Relaxed point defects in Sn4ZrGa2O13 (P2/m)

Each is one defect in a periodic cell, named by the atoms that it adds and removes. Nearby atoms may have rearranged, and its site needn't be the most stable one. Unless it was free, the lattice is the bulk crystal's, which may come from another functional.

Zr in place of one O atom (Ga24O155Sn48Zr13, charge +5, atomic moments summing to 0.5 μB), loosely relaxed in r2SCAN:
240
Lattice="0 9.5423 0 -1.4825 0 10.5991 28.6238 0 0.1772" pbc="T T T"
O 21.687 3.182 0.193
O 21.685 6.361 0.191
O 21.686 9.54 0.193
Zr 10.2 1.592 0.255
O 26.617 1.591 0.594
O 26.618 4.77 0.594
O 26.618 7.953 0.593
Sn 25.332 0 0.819
Sn 25.332 3.181 0.819
Sn 25.336 6.361 0.819
O 12.451 4.711 0.853
O 12.453 8.013 0.855
O 24.028 1.59 1.047
O 24.03 4.772 1.048
O 24.03 7.951 1.047
O 0.268 -0.001 1.265
O 3.702 0.002 1.335
O 0.269 3.182 1.266
O 3.702 3.181 1.335
O 0.261 6.362 1.269
O 3.677 6.363 1.334
Sn 22.039 1.59 1.462
O 17.622 3.194 1.541
Sn 22.042 4.772 1.462
Sn 22.042 7.951 1.462
O 17.622 9.527 1.541
O 14.872 0.031 1.616
O 8.592 1.591 1.649
Zr 16.35 1.59 1.618
O 14.872 3.148 1.615
Zr 16.304 4.78 1.637
O 14.883 6.36 1.624
O 17.611 6.361 1.56
Zr 16.303 7.942 1.637
O 8.502 4.745 1.792
O 8.501 7.979 1.792
O 19.997 1.59 1.992
Sn 7.082 3.216 2
O 20.002 4.774 1.992
Sn 7.165 6.362 1.98
Zr 12.888 6.36 1.983
O 20.002 7.949 1.992
Sn 7.083 9.508 2.001
O 10.753 0.146 2.232
O 5.911 1.591 2.173
O 10.753 3.035 2.23
O 5.877 4.8 2.197
O 5.877 7.924 2.197
Zr 13.001 3.275 2.25
Zr 13.001 9.449 2.254
Ga 19.252 3.184 2.523
Ga 19.25 6.361 2.524
Ga 19.251 9.538 2.523
Sn 3.839 1.591 2.628
Sn 3.838 4.776 2.631
O 10.821 6.362 2.556
Sn 3.838 7.949 2.631
O 22.175 0 2.763
O 22.175 3.181 2.763
O 22.178 6.361 2.763
O 25.641 0 2.853
O 25.641 3.181 2.853
Ga 9.974 4.744 2.891
O 25.642 6.362 2.853
Ga 9.973 7.979 2.892
O 1.868 1.591 3.056
Ga 9.858 1.591 3.098
O 1.866 4.77 3.055
O 1.866 7.955 3.055
Sn 0.55 0.001 3.301
Sn 0.551 3.181 3.301
Sn 0.552 6.362 3.302
O 13.027 1.592 3.391
O 13.116 4.817 3.446
O 13.117 7.904 3.446
O 16.448 1.59 3.61
O 16.415 4.755 3.626
O 16.416 7.966 3.626
O 27.912 1.591 3.75
O 27.912 4.772 3.752
O 27.912 7.952 3.752
O 4.239 0.004 3.898
O 7.748 0.06 3.928
O 7.747 3.121 3.928
O 4.239 3.178 3.898
O 4.201 6.362 3.914
O 7.687 6.362 3.963
Sn 25.861 1.591 4.146
Sn 25.861 4.772 4.146
Sn 25.861 7.952 4.146
O 18.764 3.183 4.314
O 18.75 6.361 4.313
O 18.763 9.539 4.314
O 23.827 1.591 4.542
O 23.826 4.772 4.542
O 23.826 7.951 4.542
Ga 16.76 0.009 4.778
Ga 16.76 3.171 4.778
Sn 22.538 3.181 4.812
O 9.805 4.722 4.771
Ga 16.757 6.361 4.777
Sn 22.534 6.361 4.813
O 9.805 8.001 4.771
Sn 22.538 9.541 4.812
O 9.811 1.591 4.873
O 21.209 1.59 4.993
O 21.204 4.771 4.996
O 21.204 7.952 4.996
Ga 7.764 4.78 5.107
Ga 7.764 7.943 5.109
Ga 7.725 1.59 5.179
O 1.075 0 5.307
O 14.818 0.031 5.315
O 14.818 3.149 5.316
O 1.075 3.182 5.308
O 1.077 6.362 5.309
O 14.843 6.361 5.304
O 26.154 0 5.422
O 26.154 3.181 5.421
O 26.154 6.362 5.421
Sn 13.495 1.59 5.519
Sn 13.556 4.779 5.512
Sn 13.556 7.943 5.512
Ga 19.406 1.59 5.591
O 12.185 3.202 5.564
Ga 19.396 4.768 5.599
Ga 19.396 7.955 5.599
O 12.185 9.52 5.561
O 5.942 1.591 5.716
O 5.975 4.761 5.699
O 12.189 6.361 5.683
O 5.974 7.964 5.7
Sn 4.614 0.001 5.913
Sn 4.615 3.181 5.913
Sn 4.631 6.362 5.911
O 17.326 1.59 5.959
Ga 10.333 3.23 6.017
O 17.315 4.768 5.969
O 17.315 7.954 5.969
Ga 10.334 9.493 6.017
Ga 10.347 6.362 6.116
O 3.362 1.591 6.259
O 3.374 4.767 6.254
O 3.374 7.957 6.254
O 8.318 0.037 6.443
O 8.317 3.145 6.443
O 8.382 6.363 6.444
Sn 1.271 1.591 6.592
Sn 1.277 4.772 6.593
Sn 1.278 7.952 6.593
O 19.493 0.005 6.757
O 22.957 0 6.825
O 19.493 3.176 6.757
O 22.957 3.181 6.825
O 19.491 6.361 6.754
O 22.957 6.361 6.825
O -0.741 1.591 7.005
O -0.737 4.773 7.007
O -0.736 7.952 7.007
O 10.518 1.59 7.167
O 10.474 4.699 7.321
O 10.476 8.026 7.322
Sn 26.581 -0.001 7.433
Sn 26.581 3.182 7.433
Sn 26.582 6.362 7.432
O 13.867 4.763 7.53
O 13.867 7.959 7.53
O 13.501 1.589 7.641
O 25.297 1.59 7.689
O 25.297 4.771 7.687
O 25.296 7.952 7.687
Ga 17.246 1.59 7.806
Ga 17.2 4.781 7.816
Ga 17.2 7.941 7.816
O 1.563 0.001 7.882
O 1.562 3.181 7.882
O 1.585 6.362 7.878
O 5.18 0.031 7.965
O 5.181 3.151 7.965
O 5.1 6.362 7.955
Sn 23.288 1.59 8.103
Sn 23.287 4.772 8.103
Sn 23.287 7.951 8.103
O 16.281 0.016 8.177
Ga 7.933 3.204 8.226
O 16.281 3.164 8.177
O 16.26 6.361 8.222
Ga 7.935 9.52 8.227
Ga 7.964 6.363 8.27
O 21.275 1.59 8.566
O 21.272 4.774 8.564
O 21.272 7.949 8.564
Sn 20.013 3.182 8.742
Sn 20.003 6.361 8.741
Sn 20.013 9.54 8.742
Zr 14.35 3.21 8.837
O 7.223 4.767 8.828
Zr 14.272 6.361 8.809
O 7.222 7.959 8.827
Zr 14.351 9.512 8.838
Zr 11.333 1.591 8.887
O 18.654 1.59 8.949
O 18.64 4.768 8.932
O 18.64 7.954 8.931
O 7.329 1.591 9.065
Sn 5.066 1.591 9.289
Sn 5.134 4.773 9.263
Zr 10.838 4.791 9.325
O 12.142 6.361 9.317
Zr 10.838 7.932 9.325
Sn 5.134 7.952 9.264
O 23.522 -0.001 9.39
O 23.523 3.181 9.39
O 12.24 3.275 9.375
O 9.482 6.363 9.38
O 23.523 6.361 9.39
O 12.239 9.449 9.376
O 26.945 -0.001 9.465
O 9.486 0.193 9.531
O 9.485 2.989 9.531
O 26.945 3.182 9.465
O 26.94 6.362 9.465
O 3.124 1.592 9.687
O 3.164 4.757 9.678
O 3.164 7.968 9.678
Sn 1.791 3.187 9.914
Sn 1.83 6.362 9.908
Sn 1.792 9.537 9.914
O 14.628 1.59 10.067
O 14.612 4.776 10.085
O 14.61 7.946 10.085
O 0.552 1.591 10.17
O 0.561 4.782 10.163
O 0.561 7.942 10.162
O 5.488 6.362 10.537
O 5.508 0.01 10.551
O 5.508 3.173 10.551
Sn 27.134 1.591 10.756
Sn 27.138 4.773 10.756
Sn 27.138 7.951 10.756

Zr in place of one Ga atom (Ga23O156Sn48Zr13, charge +1), loosely relaxed in r2SCAN:
240
Lattice="0 9.5423 0 -1.4825 0 10.5991 28.6238 0 0.1772" pbc="T T T"
O 21.682 0 0.17
O 21.682 3.181 0.17
O 21.682 6.361 0.17
O 26.609 1.59 0.595
O 26.609 4.771 0.595
O 26.609 7.952 0.595
Sn 25.328 0 0.815
O 12.502 1.572 0.804
Sn 25.328 3.181 0.815
O 12.527 4.771 0.777
Sn 25.328 6.361 0.815
O 12.502 7.971 0.804
O 24.025 1.59 1.028
O 24.025 4.771 1.028
O 24.026 7.951 1.028
O 0.235 0 1.289
O 0.234 3.18 1.289
O 0.234 6.361 1.289
O 3.611 -0.001 1.388
Sn 22.03 1.59 1.442
O 3.612 3.179 1.387
O 17.659 3.178 1.44
Sn 22.029 4.771 1.442
O 3.612 6.362 1.387
O 17.659 6.365 1.44
Sn 22.03 7.951 1.442
O 17.656 0 1.45
Zr 16.308 1.592 1.536
Zr 16.311 4.771 1.531
Zr 16.308 7.95 1.536
O 14.944 -0.001 1.572
O 14.948 3.181 1.569
O 14.948 6.36 1.568
O 8.499 1.591 1.886
O 8.5 4.771 1.891
O 8.499 7.951 1.885
O 20.027 1.59 1.99
Zr 12.941 3.192 2.049
O 20.027 4.771 1.99
Zr 12.94 6.351 2.046
O 20.027 7.951 1.99
Sn 7.153 0 2.064
Zr 12.95 0 2.099
Sn 7.148 3.183 2.058
Sn 7.148 6.358 2.058
O 5.868 1.588 2.2
O 5.861 4.77 2.192
O 5.868 7.952 2.2
Ga 19.212 -0.001 2.464
Ga 19.209 3.18 2.464
Ga 19.21 6.361 2.464
O 10.877 0 2.649
O 10.876 3.184 2.587
O 10.875 6.358 2.586
O 22.235 0 2.737
Sn 3.865 1.59 2.674
O 22.237 3.181 2.737
Sn 3.863 4.771 2.673
O 22.237 6.361 2.737
Sn 3.865 7.951 2.674
O 25.64 0 2.849
O 25.64 3.181 2.85
O 25.64 6.361 2.849
Ga 9.996 1.603 2.963
Ga 10.003 4.771 2.967
Ga 9.996 7.939 2.963
O 1.862 1.59 3.094
O 1.86 4.771 3.092
O 1.862 7.952 3.094
Sn 0.565 0 3.325
Sn 0.565 3.18 3.325
Sn 0.565 6.361 3.325
O 13.244 1.601 3.37
O 13.22 4.772 3.36
O 13.244 7.941 3.37
O 16.563 1.597 3.543
O 16.586 4.771 3.532
O 16.563 7.945 3.543
O 27.903 1.59 3.743
O 27.903 4.771 3.744
O 27.903 7.952 3.743
O 4.187 0 3.956
O 4.182 3.181 3.956
O 4.182 6.361 3.956
Sn 25.871 1.59 4.147
O 7.55 3.191 4.055
Sn 25.872 4.771 4.147
O 7.551 6.35 4.054
Sn 25.871 7.952 4.147
O 7.58 9.541 4.064
O 18.824 0 4.28
O 18.829 3.18 4.281
O 18.829 6.362 4.281
O 23.844 1.59 4.545
O 23.845 4.771 4.545
O 23.844 7.952 4.545
Ga 16.818 0 4.695
Ga 16.812 3.189 4.697
Ga 16.812 6.352 4.697
Sn 22.54 0 4.793
O 9.746 1.639 4.812
Sn 22.54 3.181 4.793
O 9.768 4.77 4.821
Sn 22.54 6.362 4.793
O 9.746 7.901 4.812
O 21.23 1.59 4.966
O 21.232 4.771 4.965
O 21.23 7.952 4.966
O 14.958 0 5.22
Ga 7.712 1.613 5.195
O 14.941 3.214 5.225
Ga 7.73 4.77 5.209
O 14.942 6.328 5.225
Ga 7.713 7.927 5.195
O 0.988 0 5.345
O 0.988 3.18 5.345
O 0.988 6.362 5.344
O 26.145 0 5.427
Sn 13.677 1.618 5.381
O 26.146 3.181 5.427
Sn 13.573 4.771 5.399
O 26.146 6.362 5.427
Sn 13.677 7.923 5.381
O 12.349 -0.001 5.543
O 12.26 3.165 5.545
O 12.26 6.376 5.545
Ga 19.401 1.593 5.57
Ga 19.404 4.771 5.569
Ga 19.401 7.95 5.57
O 5.896 1.595 5.805
O 5.901 4.771 5.815
O 5.896 7.946 5.804
O 17.388 1.596 5.938
O 17.394 4.771 5.939
O 17.388 7.947 5.938
Sn 4.586 0 5.978
Sn 4.582 3.183 5.979
Ga 10.38 3.236 6.049
Ga 10.38 6.307 6.048
Sn 4.582 6.359 5.979
Zr 10.42 0 6.144
O 3.287 1.588 6.23
O 3.283 4.77 6.225
O 3.287 7.953 6.23
O 8.247 -0.001 6.51
O 8.333 3.184 6.486
O 8.332 6.359 6.486
Sn 1.256 1.59 6.626
Sn 1.254 4.771 6.626
Sn 1.256 7.951 6.626
O 19.57 0 6.715
O 19.576 3.181 6.717
O 19.576 6.361 6.717
O 22.951 0 6.815
O 22.952 3.181 6.815
O 22.952 6.361 6.815
O -0.772 1.59 7.031
O -0.773 4.771 7.031
O -0.772 7.952 7.031
O 10.599 4.772 7.232
O 10.599 1.687 7.26
O 10.6 7.854 7.26
Sn 26.563 0 7.447
O 13.93 1.591 7.416
Sn 26.563 3.181 7.448
O 13.899 4.77 7.433
Sn 26.563 6.361 7.448
O 13.93 7.95 7.416
O 25.27 1.59 7.681
O 25.269 4.771 7.681
O 25.27 7.952 7.681
Ga 17.143 1.591 7.782
Ga 17.142 4.771 7.783
Ga 17.143 7.952 7.783
O 1.496 0 7.922
O 1.495 3.18 7.921
O 1.495 6.361 7.922
O 4.931 0 8.033
O 4.89 3.18 8.035
O 4.889 6.362 8.035
Sn 23.262 1.59 8.097
Sn 23.262 4.771 8.097
Sn 23.262 7.952 8.097
O 16.267 0 8.171
O 16.267 3.181 8.172
O 16.267 6.361 8.172
Ga 7.858 0 8.328
Ga 7.939 3.188 8.305
Ga 7.94 6.355 8.304
O 21.265 1.59 8.579
O 21.266 4.771 8.58
O 21.265 7.952 8.579
Zr 14.227 0 8.739
Sn 19.974 0 8.71
Zr 14.227 3.181 8.743
Sn 19.975 3.181 8.711
Zr 14.227 6.36 8.743
Sn 19.974 6.361 8.711
O 7.104 1.61 8.8
O 7.107 4.771 8.772
O 7.104 7.932 8.8
O 18.629 1.59 8.884
O 18.629 4.771 8.883
O 18.629 7.951 8.884
O 12.16 0 9.149
O 9.485 -0.001 9.24
O 12.187 3.169 9.228
Zr 10.857 4.771 9.246
O 12.188 6.373 9.229
Sn 5.093 1.595 9.333
Zr 10.836 1.607 9.337
O 9.482 3.187 9.339
Sn 5.1 4.771 9.325
O 9.482 6.354 9.339
Sn 5.093 7.947 9.333
Zr 10.837 7.934 9.336
O 23.524 0 9.384
O 23.525 3.18 9.384
O 23.525 6.362 9.384
O 26.903 0 9.482
O 26.901 3.181 9.482
O 26.901 6.361 9.482
O 3.104 1.587 9.745
O 3.107 4.771 9.745
O 3.104 7.955 9.746
Sn 1.795 0 9.958
O 14.604 1.585 10.002
Sn 1.801 3.181 9.955
O 14.62 4.771 9.999
Sn 1.801 6.36 9.955
O 14.604 7.957 10.002
O 0.523 1.591 10.178
O 0.524 4.771 10.179
O 0.523 7.95 10.178
O 5.458 0 10.601
O 5.448 3.184 10.603
O 5.448 6.358 10.603
Sn 27.135 1.59 10.774
Sn 27.136 4.771 10.774
Sn 27.136 7.951 10.774

Sn in place of one O atom (Ga24O155Sn49Zr12, charge +2), loosely relaxed in r2SCAN:
240
Lattice="0 9.5423 0 -1.4825 0 10.5991 28.6238 0 0.1772" pbc="T T T"
Sn -0.005 1.592 0.029
Sn -0.004 4.775 0.029
Sn -0.004 7.953 0.029
O 21.69 3.181 0.192
O 21.691 6.361 0.191
O 21.69 9.541 0.192
Ga 9.946 1.646 0.441
O 26.612 1.592 0.623
O 26.612 4.772 0.623
O 26.612 7.955 0.623
O 12.553 1.591 0.694
Sn 25.327 0.002 0.844
Sn 25.327 3.182 0.844
O 12.483 4.766 0.795
Sn 25.328 6.363 0.844
O 12.481 7.95 0.794
O 24.027 1.591 1.063
O 24.029 4.772 1.064
O 24.029 7.953 1.064
O 0.244 0.002 1.322
O 0.245 3.184 1.322
O 0.243 6.364 1.323
O 3.622 3.185 1.422
O 17.663 3.18 1.447
O 3.621 6.363 1.423
O 3.622 9.541 1.422
O 17.662 9.537 1.448
Zr 16.331 1.587 1.524
Sn 22.03 1.59 1.466
Zr 16.322 4.772 1.53
Sn 22.031 4.77 1.466
O 17.66 6.36 1.458
Zr 16.318 7.947 1.531
Sn 22.032 7.951 1.466
O 14.95 0.002 1.56
O 14.952 3.174 1.561
O 14.945 6.358 1.554
O 8.493 4.754 1.943
O 8.493 7.965 1.942
Zr 12.963 0 2.02
O 20.022 1.587 2.003
Zr 12.969 3.175 2.024
O 20.024 4.768 2.002
O 20.025 7.949 2.002
O 8.496 1.589 2.082
Sn 7.114 3.192 2.106
Sn 7.159 6.361 2.081
Zr 12.962 6.36 2.073
Sn 7.117 9.53 2.104
O 5.856 1.589 2.232
O 5.86 4.78 2.232
O 5.861 7.943 2.233
O 10.846 0.009 2.545
O 10.845 3.162 2.541
Ga 19.215 3.178 2.48
Ga 19.217 6.358 2.481
Ga 19.215 9.538 2.48
O 10.882 6.357 2.603
Sn 3.84 1.592 2.704
Sn 3.849 4.775 2.71
Sn 3.849 7.951 2.71
O 22.22 0 2.766
O 22.22 3.18 2.766
O 22.219 6.361 2.767
O 25.642 0.002 2.88
O 25.642 3.182 2.881
O 25.642 6.363 2.88
Ga 10.029 4.774 2.98
Ga 10.029 7.938 2.979
O 1.853 1.592 3.135
O 1.857 4.774 3.136
O 1.857 7.954 3.136
O 13.216 4.754 3.348
O 13.219 7.966 3.346
Sn 0.549 0.001 3.361
O 13.132 1.587 3.354
Sn 0.55 3.184 3.361
Sn 0.551 6.363 3.36
O 16.537 1.587 3.53
O 16.54 4.762 3.535
O 16.539 7.954 3.536
Sn 10.012 1.584 3.611
O 27.898 1.592 3.787
O 27.896 4.773 3.782
O 27.897 7.953 3.783
O 4.193 0.004 3.987
O 4.193 3.18 3.988
O 4.197 6.363 3.99
O 7.582 0.032 4.103
O 7.58 3.147 4.104
O 7.567 6.361 4.072
Sn 25.857 1.592 4.178
Sn 25.856 4.773 4.178
Sn 25.856 7.953 4.178
O 18.806 3.178 4.29
O 18.807 6.359 4.291
O 18.806 9.54 4.291
O 23.831 1.592 4.571
O 23.829 4.773 4.57
O 23.83 7.952 4.571
Ga 16.771 0 4.694
Ga 16.771 3.174 4.694
Ga 16.784 6.358 4.693
Sn 22.527 0 4.823
Sn 22.527 3.181 4.823
O 9.771 4.759 4.842
Sn 22.524 6.362 4.824
O 9.771 7.96 4.841
O 21.215 1.59 5.001
O 21.213 4.77 5.003
O 21.213 7.952 5.003
O 14.885 0.011 5.214
O 14.883 3.166 5.213
Ga 7.744 4.786 5.214
O 14.904 6.359 5.19
Ga 7.744 7.937 5.215
Ga 7.58 1.589 5.288
Sn 13.564 1.588 5.392
O 0.998 3.186 5.38
Sn 13.596 4.776 5.382
O 0.985 6.364 5.381
Sn 13.598 7.944 5.381
O 0.998 9.541 5.38
O 26.139 0.002 5.46
O 12.219 3.2 5.525
O 26.139 3.183 5.461
O 12.242 6.361 5.53
O 26.139 6.363 5.46
O 12.22 9.519 5.526
Ga 19.379 1.589 5.57
Ga 19.375 4.767 5.576
Ga 19.375 7.952 5.577
O 5.918 4.751 5.83
O 5.918 7.974 5.83
O 5.838 1.592 5.884
O 17.357 1.588 5.917
O 17.355 4.768 5.925
O 17.355 7.95 5.925
Sn 4.537 3.196 6.015
Sn 4.614 6.363 6.007
Sn 4.537 9.53 6.015
Ga 10.391 6.362 6.072
Ga 10.434 3.317 6.185
Ga 10.432 9.406 6.18
O 3.265 1.592 6.266
O 3.288 4.793 6.264
O 3.288 7.932 6.264
O 8.39 3.119 6.449
O 8.388 0.062 6.451
O 8.331 6.36 6.49
O 19.516 0.002 6.744
Sn 1.233 1.592 6.663
O 19.517 3.176 6.743
Sn 1.245 4.777 6.662
O 19.519 6.36 6.742
Sn 1.244 7.95 6.662
O 22.951 0.001 6.842
O 22.951 3.182 6.842
O 22.951 6.363 6.842
O -0.779 1.593 7.066
O 10.621 1.589 7.085
O -0.775 4.773 7.067
O -0.775 7.955 7.067
O 10.578 4.837 7.274
O 10.569 7.89 7.276
O 13.844 1.588 7.433
O 13.924 4.772 7.411
O 13.927 7.946 7.41
Sn 26.551 0.001 7.481
Sn 26.551 3.184 7.481
Sn 26.555 6.364 7.48
O 25.267 1.592 7.723
O 25.267 4.774 7.722
O 25.267 7.952 7.722
Ga 17.194 1.587 7.763
Ga 17.168 4.779 7.772
Ga 17.168 7.939 7.773
O 1.51 -0.001 7.955
O 1.511 3.185 7.955
O 1.51 6.363 7.959
O 16.296 0.002 8.147
Sn 23.255 1.592 8.125
O 4.899 3.188 8.065
O 16.296 3.173 8.147
Sn 23.256 4.773 8.125
O 4.943 6.363 8.062
Sn 23.255 7.953 8.125
O 4.898 9.537 8.064
O 16.272 6.359 8.166
Ga 7.959 0.002 8.265
Ga 7.957 3.181 8.26
Ga 7.953 6.362 8.313
O 21.257 1.59 8.587
O 21.256 4.772 8.586
O 21.256 7.951 8.586
O 7.11 1.591 8.731
Zr 14.297 3.189 8.719
Sn 19.971 3.181 8.734
Zr 14.236 6.359 8.73
Sn 19.968 6.36 8.734
Zr 14.295 9.53 8.719
Sn 19.971 9.541 8.735
O 7.139 4.755 8.767
O 7.14 7.969 8.766
O 18.627 1.589 8.919
O 18.622 4.77 8.911
O 18.623 7.95 8.911
Zr 11.042 1.588 9.103
O 9.543 0.054 9.235
O 9.547 3.132 9.222
O 12.228 3.229 9.178
O 12.19 6.364 9.228
O 12.226 9.49 9.176
Sn 5.09 1.591 9.336
Zr 10.858 4.786 9.31
Zr 10.85 7.938 9.311
O 23.515 0.001 9.413
O 23.515 3.182 9.414
Sn 5.126 4.769 9.356
O 9.478 6.359 9.369
O 23.515 6.363 9.414
Sn 5.127 7.956 9.355
O 26.917 0.002 9.513
O 26.917 3.184 9.513
O 26.914 6.364 9.513
O 3.118 1.592 9.794
O 3.136 4.771 9.792
O 3.136 7.956 9.792
O 14.618 1.588 9.987
Sn 1.802 3.186 9.989
O 14.629 4.769 9.993
Sn 1.816 6.364 9.99
O 14.629 7.95 9.993
Sn 1.802 9.541 9.989
O 0.534 1.592 10.215
O 0.538 4.777 10.215
O 0.538 7.95 10.216
O 5.523 0.02 10.629
O 5.523 3.162 10.63
O 5.501 6.362 10.622

Sn in place of one O atom (Ga24O155Sn49Zr12, charge +4), loosely relaxed in r2SCAN:
240
Lattice="0 9.5423 0 -1.4825 0 10.5991 28.6238 0 0.1772" pbc="T T T"
Ga 10.26 1.59 0.224
O 21.685 3.182 0.186
O 21.686 6.361 0.184
O 21.685 9.54 0.186
O 26.622 1.59 0.594
O 26.623 4.771 0.595
O 26.623 7.952 0.595
Sn 25.336 0 0.821
O 12.177 1.589 0.752
Sn 25.336 3.181 0.821
Sn 25.338 6.361 0.821
O 12.456 4.782 0.888
O 12.457 7.942 0.889
O 24.032 1.59 1.049
O 24.035 7.951 1.05
O 24.034 4.771 1.05
O 0.28 0 1.279
O 0.28 3.181 1.279
O 0.276 6.361 1.28
O 3.73 0.008 1.358
O 3.73 3.173 1.358
O 3.717 6.362 1.358
Sn 22.036 1.59 1.457
O 17.629 3.19 1.522
Sn 22.038 4.772 1.457
O 17.611 6.361 1.534
Sn 22.038 7.95 1.457
O 17.629 9.532 1.521
O 14.892 0.03 1.59
O 8.866 1.592 1.578
Zr 16.333 1.59 1.597
O 14.892 3.148 1.589
Zr 16.293 4.769 1.613
O 14.907 6.361 1.623
Zr 16.294 7.953 1.613
O 8.55 4.78 1.876
O 8.55 7.944 1.876
O 20.006 1.589 1.998
Sn 7.21 3.21 1.992
O 20.009 4.774 1.997
Sn 7.174 6.361 2.02
O 20.009 7.948 1.997
Sn 7.209 9.514 1.992
Zr 12.949 3.192 2.114
Zr 12.949 9.531 2.115
O 6.024 1.591 2.202
O 5.926 4.763 2.224
Zr 12.951 6.36 2.171
O 5.927 7.96 2.225
Ga 19.236 3.184 2.512
Ga 19.226 6.361 2.507
Ga 19.236 9.537 2.512
Sn 3.895 1.59 2.648
O 10.844 3.219 2.563
Sn 3.884 4.771 2.65
Sn 3.884 7.953 2.65
O 10.843 9.505 2.563
O 10.885 6.362 2.696
O 22.197 -0.001 2.755
O 22.197 3.181 2.755
O 22.204 6.361 2.755
O 25.66 0 2.855
O 25.66 3.18 2.855
O 25.661 6.361 2.854
Ga 10.005 4.795 3.026
Ga 10.006 7.928 3.025
O 1.903 1.591 3.072
O 1.9 4.77 3.073
O 1.9 7.954 3.073
Sn 0.58 0.001 3.313
Sn 0.58 3.18 3.313
Sn 0.578 6.362 3.313
O 13.061 1.591 3.43
O 13.188 4.733 3.435
O 13.187 7.99 3.435
Sn 10.052 1.591 3.538
O 16.453 1.59 3.6
O 16.439 4.755 3.611
O 16.439 7.966 3.611
O 27.934 1.59 3.757
O 27.933 4.77 3.753
O 27.933 7.953 3.753
O 4.257 0.01 3.926
O 4.257 3.172 3.925
O 4.238 6.362 3.93
O 7.762 0.085 3.98
O 7.762 3.096 3.98
O 7.657 6.361 4.016
Sn 25.877 1.59 4.149
Sn 25.877 4.771 4.149
Sn 25.878 7.952 4.149
O 18.77 3.182 4.309
O 18.76 6.361 4.305
O 18.77 9.54 4.309
O 23.84 1.591 4.544
O 23.84 4.772 4.545
O 23.84 7.951 4.545
Ga 16.75 0.007 4.764
Sn 22.541 -0.001 4.807
Ga 16.75 3.173 4.764
Sn 22.541 3.181 4.807
Ga 16.757 6.361 4.758
Sn 22.538 6.361 4.808
O 9.767 4.759 4.899
O 9.767 7.964 4.899
O 21.215 1.59 4.988
O 21.211 4.77 4.991
O 21.211 7.952 4.991
Ga 7.602 1.59 5.225
Ga 7.755 4.791 5.173
Ga 7.755 7.931 5.172
O 14.836 0.023 5.332
O 1.059 3.183 5.329
O 14.836 3.156 5.332
O 1.054 6.362 5.329
O 14.847 6.361 5.275
O 1.059 9.539 5.329
O 26.164 0 5.427
O 26.164 3.181 5.427
O 26.166 6.362 5.427
Sn 13.518 1.589 5.491
Sn 13.559 4.774 5.481
Sn 13.559 7.947 5.481
Ga 19.395 1.59 5.584
O 12.166 3.202 5.608
Ga 19.386 4.768 5.59
Ga 19.386 7.955 5.59
O 12.166 9.519 5.608
O 5.955 4.74 5.742
O 12.182 6.361 5.656
O 5.956 7.983 5.742
O 5.872 1.59 5.787
Sn 4.633 6.362 5.936
O 17.336 1.59 5.958
Sn 4.558 3.189 5.956
O 17.325 4.771 5.966
O 17.325 7.951 5.966
Sn 4.558 9.534 5.956
O 3.31 1.59 6.247
Ga 10.379 3.333 6.203
O 3.34 4.788 6.244
Ga 10.335 6.361 6.163
O 3.339 7.935 6.245
Ga 10.379 9.389 6.203
O 8.351 0.098 6.458
O 8.351 3.083 6.458
O 8.321 6.362 6.491
Sn 1.249 1.59 6.615
Sn 1.262 4.774 6.614
Sn 1.262 7.95 6.614
O 19.509 0.004 6.746
O 19.509 3.177 6.746
O 19.508 6.361 6.742
O 22.958 0 6.824
O 22.958 3.181 6.824
O 22.958 6.361 6.824
O -0.755 1.591 7.024
O -0.75 4.771 7.024
O -0.75 7.953 7.024
O 10.53 1.59 7.148
Sn 26.568 3.182 7.446
O 10.441 4.775 7.407
Sn 26.572 6.361 7.445
O 10.442 7.948 7.407
Sn 26.568 9.541 7.446
O 13.855 4.772 7.505
O 13.856 7.949 7.506
O 13.638 1.589 7.571
O 25.286 1.59 7.696
O 25.286 4.772 7.695
O 25.286 7.95 7.695
Ga 17.201 1.59 7.803
Ga 17.161 4.786 7.813
Ga 17.161 7.936 7.813
O 1.556 3.183 7.902
O 1.553 6.361 7.906
O 1.556 9.54 7.903
O 5.058 0.019 7.993
O 5.057 3.162 7.993
O 5.045 6.362 7.979
Sn 23.272 1.59 8.105
Sn 23.272 4.771 8.105
Sn 23.272 7.951 8.105
O 16.262 0.009 8.187
O 16.262 3.171 8.187
O 16.228 6.361 8.22
Ga 7.936 0.01 8.272
Ga 7.937 3.171 8.272
Ga 7.945 6.362 8.313
O 21.263 1.59 8.569
O 21.261 4.773 8.567
O 21.261 7.95 8.567
Sn 19.99 3.182 8.732
Sn 19.984 6.361 8.731
Sn 19.99 9.54 8.732
Zr 14.303 3.199 8.8
O 7.176 4.752 8.782
Zr 14.215 6.36 8.81
O 7.176 7.971 8.783
Zr 14.303 9.523 8.8
O 18.634 1.59 8.931
O 18.624 4.771 8.917
O 18.624 7.951 8.917
O 7.223 1.591 9.01
Zr 11.161 1.592 9.053
Sn 5.087 1.591 9.312
O 12.175 3.26 9.309
Sn 5.128 4.774 9.285
O 12.102 6.361 9.312
Sn 5.128 7.949 9.285
O 12.174 9.464 9.308
O 23.521 0 9.392
O 23.521 3.181 9.392
Zr 10.792 4.799 9.441
O 23.52 6.361 9.392
Zr 10.791 7.923 9.441
O 9.4 0.193 9.522
O 9.4 2.988 9.522
O 26.947 3.182 9.476
O 9.425 6.361 9.456
O 26.946 6.361 9.477
O 26.947 9.541 9.476
O 3.133 1.591 9.718
O 3.156 4.765 9.705
O 3.156 7.959 9.705
Sn 1.808 3.184 9.935
Sn 1.829 6.362 9.935
Sn 1.809 9.54 9.935
O 14.591 1.59 10.048
O 14.577 4.771 10.067
O 14.575 7.951 10.067
O 0.56 1.59 10.186
O 0.568 4.775 10.194
O 0.568 7.948 10.195
Sn -1.48 1.591 10.591
O 5.513 3.184 10.567
Sn -1.478 4.772 10.592
O 5.498 6.362 10.565
Sn -1.477 7.951 10.592
O 5.513 9.54 10.567
